Relaxed structures: Pm-3m BaZrO3(110) on Fd-3m Ca2Ta2O7(110)

3 cells of BaZrO3(110) on 1 of Ca2Ta2O7(110), with [1-11] along [1-10]; the film is strained by +1.3% and +1.3% in the plane and −0.8% along its normal. The learned potential PET-MAD placed the film on the substrate, for up to three pairs of terminations. DFT then relaxed up to 6 Å on each side of the interface, with the rest of the substrate held and the rest of the film rigid, and the same atoms of each slab alone.

The interface (21 Ba, 20 Ca, 133 O, 20 Ta and 21 Zr atoms), relaxed in r2SCAN+rVV10:
215
Lattice="7.3624 0 0 0 10.412 0 0 0 53.76" pbc="T T F"
O 1.496 2.85 6.974
O 5.858 2.854 6.977
Ta 7.36 3.796 7.473
Ca 3.674 3.957 7.483
O 1.374 5.404 7.732
O 5.997 5.409 7.731
O 3.683 6.171 8.891
Ca 1.878 1.303 9.095
Ca 5.479 1.301 9.098
O 3.678 2.781 9.241
O 0.001 7.269 9.2
O 3.68 10.106 9.23
O 7.361 3.283 9.273
Ta 1.757 6.418 9.286
Ta 5.605 6.418 9.287
O 7.361 0.306 9.426
O 2.258 7.916 10.441
O 5.108 7.92 10.443
O 1.47 5.216 10.67
O 5.891 5.217 10.671
Ta 3.681 9.238 10.848
Ca 0 9.182 10.98
Ta 0 3.818 11.147
Ca 3.681 3.782 11.203
O 2.255 0.044 11.509
O 5.104 0.046 11.51
O 1.455 2.666 11.492
O 5.905 2.667 11.492
O 0 0.595 12.905
Ta 1.841 1.302 12.905
Ta 5.522 1.302 12.905
O 3.681 2.008 12.905
O 0 4.611 12.905
O 3.681 5.206 12.905
Ca 1.841 6.508 12.905
Ca 5.522 6.508 12.905
O 0 7.809 12.905
O 3.681 8.404 12.905
O 2.261 0 14.324
O 5.101 0 14.324
O 1.42 2.603 14.324
O 5.943 2.603 14.324
Ta 0 3.905 14.745
Ca 3.681 3.905 14.745
Ca 0 9.111 14.745
Ta 3.681 9.111 14.745
O 1.42 5.206 15.166
O 5.943 5.206 15.166
O 2.261 7.809 15.166
O 5.101 7.809 15.166
O 0 0 16.586
Ca 1.841 1.302 16.586
Ca 5.522 1.302 16.586
O 3.681 2.603 16.586
O 0 3.198 16.586
O 3.681 5.801 16.586
Ta 1.841 6.508 16.586
Ta 5.522 6.508 16.586
O 0 7.214 16.586
O 3.681 9.817 16.586
O 1.42 5.206 18.006
O 5.943 5.206 18.006
O 2.261 7.809 18.006
O 5.101 7.809 18.006
Ta 0 3.905 18.426
Ca 3.681 3.905 18.426
Ca 0 9.111 18.426
Ta 3.681 9.111 18.426
O 2.261 0 18.847
O 5.101 0 18.847
O 1.42 2.603 18.847
O 5.943 2.603 18.847
Ta 1.843 1.256 20.227
O 3.671 2.015 20.231
O 3.707 5.254 20.228
Ca 5.504 6.607 20.172
O 7.351 0.611 20.266
Ta 5.508 1.255 20.258
O 7.351 4.703 20.252
Ca 1.9 6.642 20.259
O 7.356 7.877 20.321
O 3.704 8.477 20.278
O 1.417 2.648 21.616
O 5.928 2.698 21.59
O 2.208 0.047 21.69
O 5.082 0.064 21.714
Ca 3.702 3.748 21.866
Ta 7.357 3.842 22.024
Ca 7.326 9.199 22.212
O 1.543 5.253 22.413
Ta 3.654 9.246 22.358
O 5.893 5.256 22.611
O 2.295 7.851 22.561
O 5.171 8.021 22.813
Ca 1.765 1.416 23.803
O 3.643 2.633 23.77
O 0.148 3.358 23.84
Ta 1.815 6.405 23.822
Ta 5.675 6.518 23.938
O 0.105 7.304 23.993
O 3.46 10.002 24.007
O 7.322 0.088 24.062
O 3.73 6.316 24.307
Ca 5.281 1.071 24.482
O 1.529 5.124 25.195
Ca 3.874 4.114 25.307
O 6.029 5.589 25.581
O 5.78 2.96 25.83
Ta 0.074 3.787 25.795
O 1.07 2.227 26.166
Ba 0.371 9.766 26.467
O 5.299 0.097 26.678
O 0.744 7.293 26.99
O 3.209 3.74 27.287
O 0.241 4.345 27.664
O 5.216 7.763 27.93
Zr 6.727 6.395 28.003
O 2.877 0.809 28.176
Zr 1.887 2.541 28.174
Ba 2.897 6.17 28.184
Zr 4.317 9.665 28.168
Ba 5.34 2.585 28.335
O 5.301 5.174 29.426
O 0.355 1.878 29.49
O 2.952 8.607 29.497
O 5.324 0 29.66
O 0.382 6.797 29.689
O 2.764 3.388 29.818
Zr 6.691 0.903 31.047
Zr 4.175 4.4 31.036
O 2.938 6.118 31.041
Zr 1.708 7.897 30.998
Ba 2.97 0.901 31.127
O 5.384 2.627 31.103
Ba 0.482 4.393 31.09
Ba 5.397 7.832 31.088
O 0.503 9.598 31.14
O 5.403 0.046 32.513
O 0.495 1.781 32.513
O 2.949 3.517 32.513
O 5.403 5.252 32.513
O 0.495 6.987 32.513
O 2.949 8.723 32.513
O 2.949 0.914 33.985
Zr 1.722 2.649 33.985
Ba 5.403 2.649 33.985
O 0.495 4.384 33.985
Ba 2.949 6.12 33.985
Zr 6.63 6.12 33.985
O 5.403 7.855 33.985
Ba 0.495 9.59 33.985
Zr 4.176 9.59 33.985
O 5.403 0.046 35.457
O 0.495 1.781 35.457
O 2.949 3.517 35.457
O 5.403 5.252 35.457
O 0.495 6.987 35.457
O 2.949 8.723 35.457
Ba 2.949 0.914 36.929
Zr 6.63 0.914 36.929
O 5.403 2.649 36.929
Ba 0.495 4.384 36.929
Zr 4.176 4.384 36.929
O 2.949 6.12 36.929
Zr 1.722 7.855 36.929
Ba 5.403 7.855 36.929
O 0.495 9.59 36.929
O 5.403 0.046 38.4
O 0.495 1.781 38.4
O 2.949 3.517 38.4
O 5.403 5.252 38.4
O 0.495 6.987 38.4
O 2.949 8.723 38.4
O 2.949 0.914 39.872
Zr 1.722 2.649 39.872
Ba 5.403 2.649 39.872
O 0.495 4.384 39.872
Ba 2.949 6.12 39.872
Zr 6.63 6.12 39.872
O 5.403 7.855 39.872
Ba 0.495 9.59 39.872
Zr 4.176 9.59 39.872
O 5.403 0.046 41.344
O 0.495 1.781 41.344
O 2.949 3.517 41.344
O 5.403 5.252 41.344
O 0.495 6.987 41.344
O 2.949 8.723 41.344
Ba 2.958 0.913 42.78
Zr 6.66 0.93 42.832
O 5.395 2.642 42.828
Ba 0.504 4.384 42.78
Zr 4.205 4.401 42.832
O 2.941 6.113 42.828
Zr 1.751 7.871 42.832
Ba 5.412 7.854 42.78
O 0.487 9.583 42.828
O 2.774 3.391 44.072
O 0.32 6.862 44.072
O 5.228 10.333 44.072
O 0.334 1.669 44.459
O 5.243 5.14 44.459
O 2.788 8.611 44.459
Zr 1.907 2.773 45.716
Zr 6.815 6.243 45.716
Zr 4.361 9.714 45.716
O 2.827 0.826 45.804
Ba 5.439 2.669 45.823
O 0.373 4.297 45.804
Ba 2.985 6.139 45.823
O 5.281 7.767 45.804
Ba 0.531 9.61 45.823
O 5.653 0.222 46.793
O 3.199 3.693 46.793
O 0.745 7.164 46.793

The strained slab of Pm-3m BaZrO3(110) alone (21 Ba, 63 O and 21 Zr atoms), relaxed in r2SCAN+rVV10:
105
Lattice="7.3624 0 0 0 10.412 0 0 0 33.6" pbc="T T F"
O 5.609 0.197 6.941
O 3.155 3.668 6.941
O 0.701 7.138 6.941
O 2.796 0.811 7.941
Ba 5.4 2.652 7.901
O 0.342 4.281 7.941
Ba 2.945 6.123 7.901
O 5.251 7.753 7.942
Ba 0.491 9.594 7.901
Zr 1.865 2.756 8.024
Zr 6.773 6.226 8.024
Zr 4.318 9.697 8.024
O 0.3 1.648 9.27
O 5.208 5.119 9.269
O 2.753 8.589 9.269
O 2.741 3.375 9.663
O 0.288 6.845 9.663
O 5.194 10.317 9.663
Zr 6.624 0.916 10.9
O 5.364 2.626 10.905
Zr 4.171 4.387 10.9
O 2.909 6.096 10.905
Zr 1.716 7.857 10.9
O 0.455 9.567 10.905
Ba 2.925 0.904 10.953
Ba 0.472 4.374 10.953
Ba 5.381 7.845 10.953
O 5.372 0.029 12.385
O 0.464 1.764 12.385
O 2.918 3.5 12.385
O 5.372 5.235 12.385
O 0.464 6.97 12.385
O 2.918 8.706 12.385
O 2.918 0.897 13.857
Zr 1.691 2.632 13.857
Ba 5.372 2.632 13.857
O 0.464 4.367 13.857
Ba 2.918 6.103 13.857
Zr 6.6 6.103 13.857
O 5.372 7.838 13.857
Ba 0.464 9.573 13.857
Zr 4.145 9.573 13.857
O 5.372 0.029 15.329
O 0.464 1.764 15.329
O 2.918 3.5 15.329
O 5.372 5.235 15.329
O 0.464 6.97 15.329
O 2.918 8.706 15.329
Ba 2.918 0.897 16.801
Zr 6.6 0.897 16.801
O 5.372 2.632 16.801
Ba 0.464 4.367 16.801
Zr 4.145 4.367 16.801
O 2.918 6.103 16.801
Zr 1.691 7.838 16.801
Ba 5.372 7.838 16.801
O 0.464 9.573 16.801
O 5.372 0.029 18.273
O 0.464 1.764 18.273
O 2.918 3.5 18.273
O 5.372 5.235 18.273
O 0.464 6.97 18.273
O 2.918 8.706 18.273
O 2.918 0.897 19.745
Zr 1.691 2.632 19.745
Ba 5.372 2.632 19.745
O 0.464 4.367 19.745
Ba 2.918 6.103 19.745
Zr 6.6 6.103 19.745
O 5.372 7.838 19.745
Ba 0.464 9.573 19.745
Zr 4.145 9.573 19.745
O 5.372 0.029 21.216
O 0.464 1.764 21.216
O 2.918 3.5 21.216
O 5.372 5.235 21.216
O 0.464 6.97 21.216
O 2.918 8.706 21.216
Ba 2.928 0.896 22.652
Zr 6.629 0.913 22.705
O 5.364 2.625 22.7
Ba 0.474 4.367 22.652
Zr 4.175 4.383 22.705
O 2.91 6.096 22.7
Ba 5.382 7.837 22.652
Zr 1.721 7.854 22.705
O 0.456 9.566 22.7
O 2.743 3.374 23.944
O 0.289 6.845 23.944
O 5.197 10.316 23.944
O 0.304 1.652 24.331
O 5.212 5.123 24.331
O 2.758 8.594 24.331
Zr 1.876 2.756 25.589
Zr 6.785 6.226 25.589
Zr 4.33 9.697 25.589
O 2.797 0.809 25.676
Ba 5.408 2.652 25.695
O 0.343 4.28 25.676
Ba 2.954 6.122 25.695
O 5.251 7.75 25.676
Ba 0.5 9.593 25.695
O 5.622 0.205 26.665
O 3.168 3.676 26.665
O 0.714 7.147 26.665
